Relaxed structures: La5Ag2Zn

One point defect at a time was put into La5Ag2Zn: Zn vacancy; La vacancy (14-fold site). The perfect cell has 32 atoms. Its lattice was held, and the atoms relaxed.

A neutral Zn vacancy in La5Ag2Zn (I4/mcm), 32-atom cell, relaxed in r2SCAN:
{"group": "P422", "cell": {"a": 8.657, "c": 12.466}, "sites": [["Ag", "8p", 0.1237, 0.3665, 0.2551], ["La", "2g", 0, 0, 0.3331], ["La", "2h", 0.5, 0.5, 0.2446], ["La", "8p", 0.1562, 0.331, 0.902], ["La", "8p", 0.1729, 0.3479, 0.5918], ["Zn", "1a", 0, 0, 0], ["Zn", "1c", 0.5, 0.5, 0], ["Zn", "1d", 0.5, 0.5, 0.5]]}

A neutral Zn vacancy in La5Ag2Zn (I4/mcm), 32-atom cell, relaxed in PBEsol:
{"group": "P422", "cell": {"a": 8.507, "c": 12.144}, "sites": [["Ag", "8p", 0.1227, 0.3682, 0.254], ["La", "2g", 0, 0, 0.3239], ["La", "2h", 0.5, 0.5, 0.2462], ["La", "8p", 0.1576, 0.3319, 0.9043], ["La", "8p", 0.1724, 0.3466, 0.5904], ["Zn", "1a", 0, 0, 0], ["Zn", "1c", 0.5, 0.5, 0], ["Zn", "1d", 0.5, 0.5, 0.5]]}

A neutral La vacancy (14-fold site) in La5Ag2Zn (I4/mcm), 32-atom cell, relaxed in r2SCAN:
{"group": "P4/m", "cell": {"a": 8.657, "c": 12.466}, "sites": [["Ag", "4j", 0.1375, 0.6125, 0], ["Ag", "4k", 0.1265, 0.3695, 0.5], ["La", "1b", 0, 0, 0.5], ["La", "1c", 0.5, 0.5, 0], ["La", "1d", 0.5, 0.5, 0.5], ["La", "8l", 0.1472, 0.3191, 0.1523], ["La", "8l", 0.1647, 0.6562, 0.3426], ["Zn", "2g", 0, 0, 0.2548], ["Zn", "2h", 0.5, 0.5, 0.248]]}

A neutral La vacancy (14-fold site) in La5Ag2Zn (I4/mcm), 32-atom cell, relaxed in PBEsol:
{"group": "P4/m", "cell": {"a": 8.507, "c": 12.144}, "sites": [["Ag", "4j", 0.1358, 0.6131, 0], ["Ag", "4k", 0.1248, 0.3709, 0.5], ["La", "1b", 0, 0, 0.5], ["La", "1c", 0.5, 0.5, 0], ["La", "1d", 0.5, 0.5, 0.5], ["La", "8l", 0.1488, 0.32, 0.1546], ["La", "8l", 0.1659, 0.657, 0.3413], ["Zn", "2g", 0, 0, 0.2525], ["Zn", "2h", 0.5, 0.5, 0.2479]]}
